Relaxed surfaces of Sc2Pd5Ge3 (Cmc21)

Miller indices refer to the conventional cell with roughly a = 4.2 Å, b = 23.2 Å, c = 6.8 Å. A slab's termination, or an adsorbate's site, needn't be the most stable one. Unless it was free, the lattice is the bulk crystal's, which may come from another functional.

A (010) slab (6 Ge, 10 Pd and 4 Sc atoms), relaxed in r2SCAN with the first 7 atoms held:
20
Lattice="4.2215 0 0 0 6.7483 0 0 0 25.0367" pbc="T T F"
Sc 2.111 3.371 10.688
Ge 0 5.224 11.373
Pd 0 0.967 11.47
Pd 2.111 5.944 12.638
Ge 2.111 1.713 12.825
Pd 0 3.302 13.035
Sc 0 5.89 14.391
Ge 2.111 5.018 7.567
Pd 0 6.735 7.642
Pd 2.111 2.534 8.063
Pd 0 4.375 8.92
Ge 0 1.892 9.139
Sc 2.111 6.718 9.784
Pd 2.111 3.918 14.864
Pd 2.111 0.875 15.115
Ge 0 2.353 15.398
Pd 0 4.335 16.85
Ge 2.111 5.718 16.884
Pd 0 0.4 16.96
Sc 2.111 2.525 17.33

A (010) slab (12 Ge, 20 Pd and 8 Sc atoms), relaxed in r2SCAN with the first 14 atoms held:
40
Lattice="4.2215 0 0 0 13.4965 0 0 0 26.3919" pbc="T T F"
Pd 2.111 6.676 12.001
Pd 2.111 13.424 12.001
Ge 0 5.087 12.212
Ge 0 11.835 12.212
Pd 0 2.57 12.399
Pd 0 9.318 12.399
Pd 2.111 4.341 13.567
Pd 2.111 11.09 13.567
Ge 2.111 1.849 13.664
Ge 2.111 8.598 13.664
Sc 0 6.745 14.348
Sc 0 13.493 14.348
Sc 0 3.371 15.24
Sc 0 10.119 15.24
Sc 0 12.606 7.694
Pd 2.111 10.605 8.047
Pd 2.111 0.864 8.198
Ge 0 2.279 8.228
Pd 2.111 3.635 8.187
Ge 0 9.137 8.163
Pd 2.111 7.845 8.301
Ge 2.111 5.745 9.548
Ge 2.111 12.445 9.691
Pd 0 4.324 9.88
Pd 0 10.996 9.935
Pd 0 7.23 10.149
Pd 0 0.505 10.193
Sc 2.111 2.503 10.603
Sc 2.111 9.196 10.588
Ge 2.111 5.27 15.867
Ge 2.111 12.011 15.935
Pd 2.111 7.781 16.003
Pd 2.111 1.037 16.157
Pd 0 12.725 16.983
Pd 0 5.999 17.077
Ge 0 1.721 17.502
Pd 2.111 3.441 17.462
Pd 2.111 10.047 17.465
Ge 0 8.581 17.774
Sc 2.111 6.84 18.503

A (041) slab (18 Ge, 30 Pd and 12 Sc atoms), relaxed in r2SCAN with the first 26 atoms held:
60
Lattice="4.2215 0 0 -2.1108 17.7262 0 0 0 28.3361" pbc="T T F"
Sc 0 5.424 11.825
Ge 2.111 12.809 11.917
Ge 2.111 3.245 12.038
Pd 0 8.647 12.009
Pd 2.111 0.703 12.058
Pd 2.111 15.245 12.136
Ge 2.111 7.279 12.505
Ge 0 16.134 13.216
Pd 0 13.61 13.33
Pd 0 2.973 13.468
Ge 0 10.685 13.498
Pd 2.111 5.079 13.728
Pd 2.111 17.656 13.782
Pd 2.111 9.239 14.047
Pd 2.111 12.031 14.368
Sc 0 7.416 14.691
Sc 2.111 1.796 14.768
Sc 2.111 14.881 15.014
Ge 0 4.768 15.243
Pd 0 16.739 15.587
Sc 0 10.562 16.2
Ge 0 0.22 16.292
Pd 2.111 5.841 16.433
Ge 2.111 8.383 16.413
Pd 0 13.785 16.384
Pd 0 2.657 16.511
Sc 0 0.271 7.522
Ge 0 15.988 7.485
Pd 0 3.497 7.962
Ge 2.111 2.233 8.085
Pd 0 13.594 8.121
Ge 0 11.03 8.707
Pd 2.111 15.598 8.95
Ge 0 5.915 8.997
Pd 0 8.58 9.096
Pd 2.111 0.001 9.327
Pd 2.111 12.338 9.391
Pd 2.111 4.231 9.715
Pd 2.111 6.954 10.051
Sc 0 2.306 10.341
Sc 2.111 9.741 10.43
Sc 0 14.484 10.465
Ge 2.111 17.333 10.813
Pd 0 11.611 11.209
Ge 2.111 12.328 16.887
Ge 2.111 3.58 17.621
Pd 2.111 1.071 17.745
Pd 0 8.116 17.762
Pd 0 5.044 18.128
Pd 2.111 14.453 18.128
Pd 2.111 10.206 18.24
Ge 0 15.896 18.257
Pd 2.111 17.202 18.646
Sc 0 12.599 18.81
Sc 2.111 6.862 19.148
Sc 0 2.318 19.255
Ge 0 9.922 19.564
Pd 2.111 4.248 19.966
Pd 0 7.671 20.571
Ge 0 5.191 20.766

A (100) slab (30 Ge, 50 Pd and 20 Sc atoms), relaxed in r2SCAN:
100
Lattice="6.7483 0 0 0 22.9838 0 0 0 23.343" pbc="T T F"
Ge 5.537 6.463 7.223
Ge 2.163 16.521 7.223
Ge 1.821 10.362 7.266
Ge 5.195 12.622 7.266
Ge 1.861 2.865 7.397
Pd 0.848 5.111 7.43
Pd 4.222 17.873 7.43
Ge 5.235 20.119 7.397
Sc 2.613 7.395 7.464
Sc 5.987 15.589 7.464
Pd 6.092 2.499 7.576
Pd 3.803 4.614 7.563
Pd 4.28 10.315 7.574
Pd 0.906 12.669 7.574
Pd 0.428 18.37 7.563
Pd 2.718 20.485 7.576
Pd 0.076 8.645 7.758
Pd 3.45 14.339 7.758
Sc 3.251 0.621 7.902
Sc 6.625 22.363 7.902
Pd 1.098 1.235 9.536
Sc 5.902 4.278 9.478
Ge 2.315 5.145 9.499
Pd 4.3 6.65 9.543
Sc 6.739 11.059 9.49
Sc 3.364 11.925 9.49
Pd 0.926 16.334 9.543
Ge 5.689 17.839 9.499
Sc 2.528 18.705 9.478
Pd 4.472 21.748 9.536
Ge 5.312 1.229 9.568
Ge 4.953 8.988 9.564
Pd 2.39 9.108 9.553
Pd 5.764 13.876 9.553
Ge 1.579 13.996 9.564
Ge 1.937 21.755 9.568
Pd 0.488 6.838 9.658
Pd 3.862 16.146 9.658
Pd 3.355 2.82 9.782
Pd 6.73 20.164 9.782
Sc 3.436 0.414 11.672
Ge 1.647 2.528 11.672
Pd 5.88 2.491 11.672
Pd 3.898 4.775 11.672
Pd 0.967 4.868 11.672
Ge 5.742 6.386 11.672
Sc 2.477 7.328 11.672
Pd 6.641 8.776 11.672
Pd 4.221 10.203 11.672
Ge 1.761 10.448 11.672
Ge 5.136 12.536 11.672
Pd 0.847 12.781 11.672
Pd 3.267 14.208 11.672
Sc 5.851 15.656 11.672
Ge 2.368 16.598 11.672
Pd 4.341 18.116 11.672
Pd 0.524 18.209 11.672
Pd 2.506 20.493 11.672
Ge 5.021 20.456 11.672
Sc 0.062 22.57 11.672
Pd 3.355 2.82 13.561
Pd 6.73 20.164 13.561
Pd 0.488 6.838 13.685
Pd 3.862 16.146 13.685
Pd 1.098 1.235 13.807
Ge 5.312 1.229 13.776
Ge 2.315 5.145 13.844
Pd 4.3 6.65 13.8
Ge 4.953 8.988 13.78
Pd 2.39 9.108 13.79
Pd 5.764 13.876 13.79
Ge 1.579 13.996 13.78
Pd 0.926 16.334 13.8
Ge 5.689 17.839 13.844
Pd 4.472 21.748 13.807
Ge 1.937 21.755 13.776
Sc 5.902 4.278 13.865
Sc 6.739 11.059 13.853
Sc 3.364 11.925 13.853
Sc 2.528 18.705 13.865
Sc 3.251 0.621 15.441
Sc 6.625 22.363 15.441
Pd 0.076 8.645 15.585
Pd 3.45 14.339 15.585
Pd 6.092 2.499 15.767
Pd 3.803 4.614 15.78
Pd 4.28 10.315 15.769
Pd 0.906 12.669 15.769
Pd 0.428 18.37 15.78
Pd 2.718 20.485 15.767
Ge 1.861 2.865 15.946
Pd 0.848 5.111 15.913
Sc 2.613 7.395 15.879
Sc 5.987 15.589 15.879
Pd 4.222 17.873 15.913
Ge 5.235 20.119 15.946
Ge 5.537 6.463 16.12
Ge 1.821 10.362 16.077
Ge 5.195 12.622 16.077
Ge 2.163 16.521 16.12

A (151) slab (24 Ge, 40 Pd and 16 Sc atoms), relaxed in r2SCAN with the first 31 atoms held:
80
Lattice="7.9599 0 0 -2.3627 14.5643 0 0 0 25.8383" pbc="T T F"
Sc 3.853 8.048 10.824
Pd 4.914 11.022 10.825
Ge 2.448 10.274 11.442
Pd 5.536 3.317 11.629
Pd 0.935 3.869 11.567
Pd 3.557 5.313 11.614
Sc 6.714 6.246 11.688
Pd 0.696 8.348 11.71
Sc 7.73 1.404 11.88
Ge 4.069 13.216 11.863
Pd 4.865 0.614 12.148
Ge 3.069 2.901 12.506
Pd 1.782 12.372 12.548
Ge 0.089 14.137 12.58
Sc -0.851 11.248 12.74
Pd 6.035 8.748 13.098
Ge 4.305 6.885 13.431
Ge 7.165 4.003 13.455
Sc 1.614 5.849 13.648
Pd 2.675 8.823 13.649
Pd 4.243 11.181 13.572
Pd -2.198 13.681 13.567
Ge 0.209 8.075 14.266
Pd 6.656 1.67 14.391
Pd 1.318 3.114 14.438
Pd 3.297 1.118 14.453
Sc 4.475 4.047 14.512
Pd 6.417 6.15 14.534
Ge 1.83 11.018 14.687
Sc 3.129 13.77 14.704
Pd 0.263 12.98 14.972
Pd 2.253 13.003 7.672
Ge 0.673 11.081 7.752
Pd 4.457 3.454 7.932
Ge 3.81 8.435 7.89
Pd 3.151 0.813 8.081
Sc 5.997 10.199 8.172
Pd -0.861 12.989 8.217
Ge 4.543 12.424 8.546
Ge 0.794 0.834 8.821
Pd 3.139 6.248 8.825
Pd 5.861 7.412 8.894
Sc 0.868 8.343 8.863
Pd 2.866 10.472 8.873
Sc 2.172 3.605 9.184
Pd -0.214 5.394 9.187
Pd 7.279 2.68 9.499
Ge 4.804 1.783 9.64
Ge 5.26 4.99 9.604
Pd 4.067 14.537 9.657
Sc 1.366 13.459 9.964
Pd 0.306 10.935 10.327
Ge -1.419 9.077 10.634
Ge 1.486 6.223 10.68
Pd 2.393 1.324 10.759
Pd -1.518 13.424 10.803
Ge 0.83 0.716 15.286
Pd -0.503 10.184 15.299
Ge 5.751 11.98 15.463
Sc 4.834 9.048 15.581
Pd 3.708 6.527 15.858
Sc 7.284 3.635 16.343
Ge 4.95 1.804 16.402
Pd 1.896 8.933 16.351
Ge 1.888 4.657 16.475
Pd 3.396 11.385 16.57
Pd 0.196 6.667 16.742
Pd 7.069 0.832 17.082
Ge 5.827 5.842 17.051
Pd 2.111 13.962 17.113
Sc 2.346 1.801 17.151
Pd 4.196 4.026 17.193
Pd -1.058 13.64 17.239
Sc 0.779 11.542 17.401
Ge -0.304 8.964 17.696
Pd 5.91 10.824 17.729
Pd 5.445 8 17.974
Ge 4.548 13.106 17.984
Sc 2.442 6.995 18.101
Ge 3.557 9.543 18.311

A (110) slab (18 Ge, 30 Pd and 12 Sc atoms), relaxed in r2SCAN:
60
Lattice="6.7483 0 0 0 11.6841 0 0 0 27.1952" pbc="T T F"
Sc 3.157 1.326 7.99
Pd 5.977 3.345 8.032
Ge 1.751 3.657 7.966
Ge 5.405 7.143 8.192
Pd 3.745 5.249 8.326
Pd 0.795 5.933 8.323
Sc 2.672 8.06 8.703
Pd 0.013 9.02 9.123
Ge 1.768 10.81 9.051
Pd 4.332 10.775 9.291
Ge 5.372 1.432 9.491
Pd 1.072 1.587 9.597
Pd 3.393 3.034 10.184
Sc 5.901 4.611 10.179
Ge 2.319 5.479 10.33
Pd 4.337 6.898 10.63
Pd 0.532 7.144 10.921
Pd 2.558 9.329 11.092
Ge 5.1 9.138 11.168
Sc 0.047 11.231 11.347
Sc 3.405 0.396 11.476
Pd 5.785 2.323 11.894
Ge 1.566 2.44 11.917
Pd 3.917 4.649 12.384
Pd 0.987 4.77 12.374
Ge 5.756 6.268 12.702
Sc 2.55 7.222 12.889
Pd 6.689 8.578 13.342
Pd 4.295 10.083 13.416
Ge 1.823 10.232 13.388
Ge 5.197 0.689 13.807
Pd 0.92 0.839 13.779
Pd 3.315 2.344 13.853
Sc 5.924 3.699 14.306
Ge 2.381 4.654 14.493
Pd 4.362 6.152 14.822
Pd 0.543 6.272 14.811
Ge 4.94 8.482 15.278
Pd 2.411 8.599 15.301
Sc 0.031 10.525 15.719
Sc 3.421 11.374 15.849
Ge 1.726 1.783 16.028
Pd 5.932 1.593 16.103
Pd 3.906 3.777 16.274
Pd 0.963 4.023 16.565
Ge 5.694 5.442 16.866
Sc 2.527 6.31 17.016
Pd 0.019 7.888 17.012
Pd 4.446 9.335 17.598
Ge 1.998 9.49 17.704
Pd 0.958 0.147 17.904
Ge 5.142 0.112 18.144
Pd 3.388 1.902 18.073
Sc 6.047 2.862 18.492
Pd 4.169 4.989 18.872
Pd 0.37 5.672 18.869
Ge 2.031 3.778 19.004
Ge 5.125 7.265 19.229
Pd 2.603 7.577 19.163
Sc 6.531 9.596 19.205

A (131) slab (24 Ge, 40 Pd and 16 Sc atoms), relaxed in r2SCAN with the first 30 atoms held:
80
Lattice="7.9599 0 0 3.3583 12.684 0 0 0 27.9111" pbc="T T F"
Sc 6.611 9.119 11.822
Pd 6.157 4.061 11.894
Ge 7.787 2.123 12.114
Ge 9.91 10.718 12.099
Pd 3.745 8.408 12.259
Ge 5.312 6.432 12.418
Sc 5.096 1.162 12.555
Ge 3.691 3.47 12.663
Ge 6.046 12.003 12.779
Ge 9.292 7.489 12.912
Pd 3.025 5.761 13.274
Pd 1.939 1.652 13.352
Sc 8.352 4.708 13.712
Sc 3.355 12.281 13.799
Pd 8.158 11.355 13.935
Pd 7.005 7.264 13.976
Pd 5.537 9.937 14.211
Pd 10.137 9.413 14.394
Pd 5.486 4.828 14.537
Pd 7.278 2.35 14.617
Pd 3.919 2.547 15.137
Sc 4.372 7.604 15.064
Ge 7.671 9.203 15.341
Ge 5.548 0.609 15.357
Pd 9.466 6.893 15.502
Ge 3.073 4.917 15.661
Sc 6.216 12.331 15.798
Ge 1.452 1.955 15.906
Ge 3.807 10.488 16.021
Ge 7.053 5.975 16.155
Pd 6.66 0.225 7.875
Pd 1.165 1.406 8.044
Pd 3.622 5.392 8.343
Pd 2.031 7.663 8.301
Pd 6.613 12.286 8.361
Ge 2.061 3.544 8.727
Ge 4.118 11.597 8.705
Sc 9.093 10.672 8.795
Pd 8.374 5.364 8.931
Ge 7.638 7.831 8.998
Pd 6.22 9.82 9.257
Ge 5.841 4.993 9.423
Ge 3.663 9.093 9.397
Ge 4.929 0.897 9.508
Sc 7.248 2.682 9.467
Pd 5.268 7.319 9.989
Pd 4.122 3.153 10.144
Sc 2.087 0.965 10.501
Sc 2.641 6.255 10.515
Pd 7.094 0.138 10.682
Pd 9.25 8.781 10.755
Pd 7.808 11.508 11.008
Pd 4.401 10.875 11.23
Pd 1.534 3.853 11.326
Pd 7.661 6.411 11.327
Pd 7.646 0.167 16.6
Pd 8.747 4.23 16.581
Sc 6.102 3.199 17.032
Sc 9.093 10.724 17.045
Pd 6.01 9.881 17.154
Pd 4.704 5.735 17.275
Pd 3.432 8.371 17.496
Pd 8.032 7.943 17.586
Pd 3.25 3.319 17.704
Pd 5.04 0.816 17.889
Pd 1.656 1.121 18.36
Sc 2.097 6.066 18.439
Ge 5.568 7.654 18.569
Pd 7.139 5.397 18.669
Sc 3.967 10.91 18.786
Ge 6.623 11.871 18.814
Ge 7.266 0.623 19.162
Ge 8.776 3.474 19.156
Ge 9.798 8.85 19.343
Ge 4.733 4.647 19.556
Pd 9.136 11.319 19.587
Pd 6.402 2.824 19.668
Sc 7.205 9.387 19.744
Sc 3.623 2.014 19.902
Pd 2.552 4.427 20.612

A (061) slab (24 Ge, 40 Pd and 16 Sc atoms), relaxed in r2SCAN with the first 33 atoms held:
80
Lattice="4.2215 0 0 -2.1108 23.2791 0 0 0 28.8917" pbc="T T F"
Ge 0 21.395 11.825
Ge 0 5.699 11.861
Pd 0 18.903 12.323
Pd 2.111 7.184 12.462
Sc 2.111 10.104 12.562
Pd 2.111 4.381 12.672
Pd 0 12.037 12.775
Pd 2.111 15.79 12.998
Pd 2.111 0.235 13.14
Ge 2.111 13.356 13.241
Pd 2.111 21.397 13.281
Sc 0 2.711 13.647
Ge 0 16.866 13.891
Pd 0 9.286 14.113
Pd 2.111 18.468 14.161
Sc 0 6.086 14.538
Pd 0 14.408 14.477
Ge 0 0.215 14.686
Sc 0 20.485 14.779
Ge 2.111 8.035 14.857
Ge 2.111 3.985 15.157
Ge 0 11.567 15.193
Pd 2.111 1.493 15.654
Pd 2.111 13.053 15.794
Sc 2.111 15.973 15.893
Pd 2.111 10.25 16.003
Pd 0 17.906 16.106
Pd 2.111 21.659 16.329
Pd 2.111 6.104 16.471
Pd 0 3.987 16.612
Ge 2.111 19.225 16.572
Sc 0 8.58 16.978
Ge 0 22.735 17.223
Pd 2.111 20.742 7.749
Sc 2.111 17.608 7.905
Ge 0 19.586 8.087
Ge 0 15.707 8.23
Ge 2.111 23.145 8.527
Pd 2.111 1.398 9.319
Pd 0 13.494 9.293
Pd 0 21.903 9.273
Pd 0 6.225 9.492
Sc 2.111 4.58 9.762
Pd 2.111 15.528 9.752
Pd 0 17.689 9.788
Ge 2.111 7.547 9.887
Pd 2.111 9.973 9.859
Ge 0 11.142 10.367
Sc 2.111 20.125 10.363
Pd 0 3.241 10.759
Pd 2.111 12.61 10.861
Pd 0 8.602 11.139
Sc 0 0.236 11.239
Ge 2.111 17.562 11.292
Sc 0 14.725 11.491
Ge 2.111 2.154 11.624
Pd 0 15.192 17.371
Pd 0 1.095 17.518
Pd 0 20.294 17.82
Sc 0 11.938 17.875
Sc 2.111 3.03 18.147
Ge 0 6.065 18.088
Ge 2.111 13.825 18.168
Ge 2.111 10.049 18.454
Ge 0 17.551 18.882
Pd 2.111 7.475 18.986
Pd 2.111 16.11 19.043
Pd 2.111 18.903 19.014
Sc 2.111 21.827 19.071
Pd 2.111 0.476 19.418
Pd 0 9.325 19.616
Pd 0 4.221 19.735
Sc 0 14.333 20.007
Ge 0 1.659 20.124
Pd 2.111 12.193 20.062
Ge 2.111 5.389 20.659
Pd 0 6.837 20.692
Pd 2.111 2.84 20.849
Ge 0 11.408 21.1
Sc 2.111 9.26 21.228

A (021) slab (12 Ge, 20 Pd and 8 Sc atoms), relaxed in r2SCAN with the first 16 atoms held:
40
Lattice="4.2215 0 0 -2.1108 13.3268 0 0 0 26.0367" pbc="T T F"
Pd 2.111 4.02 11.004
Ge 0 8.403 11.507
Pd 2.111 9.859 11.488
Pd 2.111 12.91 11.705
Sc 0 2.481 11.845
Pd 0 5.924 11.94
Ge 2.111 0.493 12.768
Ge 2.111 5.133 13.269
Sc 2.111 7.815 13.617
Pd 0 9.749 13.607
Ge 2.111 11.295 13.564
Pd 2.111 2.723 13.774
Pd 0 0.786 14.365
Pd 0 5.756 14.746
Pd 0 12.281 14.827
Ge 0 3.208 15.086
Ge 2.111 1.677 7.722
Ge 2.111 8.474 7.824
Sc 2.111 4.432 8.006
Pd 0 6.547 8.035
Pd 0 12.533 7.99
Pd 2.111 10.788 8.701
Pd 0 2.482 8.985
Pd 0 9.046 9.13
Ge 2.111 13.256 9.128
Ge 0 4.848 9.745
Sc 2.111 6.902 10.167
Pd 2.111 1.132 10.335
Sc 0 11.456 10.514
Ge 0 8.177 15.554
Pd 2.111 4.412 16.045
Sc 2.111 10.253 16.127
Sc 2.111 1.411 16.412
Pd 2.111 7.214 16.448
Pd 2.111 12.88 16.771
Ge 0 11.883 17.501
Pd 0 3.096 17.56
Sc 0 5.773 17.563
Pd 0 9.39 17.643
Ge 2.111 3.962 18.535

A (150) slab (24 Ge, 40 Pd and 16 Sc atoms), relaxed in r2SCAN:
80
Lattice="6.7483 0 0 0 15.6028 0 0 0 27.2066" pbc="T T F"
Ge 2.459 3.963 7.582
Pd 6.039 15.601 7.673
Ge 1.81 0.13 7.803
Sc 2.741 6.876 8.131
Ge 5.303 13.265 8.155
Pd 4.604 4.718 8.372
Pd 0.969 13.52 8.63
Pd 3.836 1.911 8.787
Pd 1.046 2.273 8.813
Pd 0.724 5.084 8.929
Sc 6.368 10.682 8.999
Pd 0.042 7.765 9.094
Pd 3.517 14.61 9.219
Ge 1.906 9.345 9.502
Sc 3.324 11.712 9.546
Ge 5.779 3.142 9.833
Pd 4.346 8.939 9.753
Sc 5.974 0.188 10.147
Ge 4.909 6.433 10.086
Sc 2.688 4.143 10.549
Ge 2.302 0.931 10.634
Pd 2.275 6.93 10.626
Pd 5.836 13.05 10.735
Ge 1.638 13.213 10.97
Ge 5.146 10.721 11.498
Pd 4.306 1.985 11.631
Pd 6.672 5.07 11.637
Pd 0.925 10.768 11.567
Pd 0.522 2.302 11.811
Sc 6.566 8.16 11.763
Pd 3.794 14.704 12.038
Pd 0.934 15.119 12.316
Sc 3.152 8.941 12.389
Pd 4.236 6.236 12.562
Pd 3.253 11.951 12.646
Ge 1.706 6.343 12.965
Ge 5.621 0.46 13.142
Ge 5.005 3.812 13.118
Pd 2.506 3.937 13.295
Sc 5.973 13.022 13.428
Sc 2.599 1.255 13.779
Pd 5.88 10.34 13.912
Ge 1.631 10.465 14.088
Ge 2.247 13.817 14.065
Ge 5.08 7.934 14.241
Pd 6.627 2.326 14.561
Pd 0.861 8.042 14.645
Sc 6.526 5.336 14.818
Pd 4.309 14.761 14.891
Pd 0.42 15.176 15.169
Sc 3.192 6.117 15.444
Pd 3.896 11.975 15.396
Pd 4.299 3.509 15.639
Pd 3.297 9.208 15.569
Pd 0.931 12.292 15.575
Ge 1.772 3.556 15.709
Ge 5.012 1.064 16.237
Pd 2.462 1.228 16.472
Pd 5.649 7.347 16.58
Ge 5.676 13.346 16.573
Sc 6.062 10.134 16.658
Ge 1.535 7.844 17.121
Sc 2.599 14.089 17.06
Ge 2.405 11.135 17.374
Pd 0.972 5.338 17.454
Sc 6.698 2.565 17.661
Ge 5.281 4.932 17.705
Pd 0.143 15.27 17.988
Pd 3.416 6.512 18.112
Sc 2.994 3.595 18.208
Pd 4.099 9.193 18.277
Pd 4.42 12.004 18.394
Pd 0.462 12.366 18.419
Pd 4.343 0.757 18.577
Pd 1.229 9.56 18.835
Ge 1.928 1.013 19.052
Sc 6.115 7.402 19.075
Ge 5.184 14.147 19.404
Pd 2.665 14.279 19.534
Ge 5.833 10.315 19.624
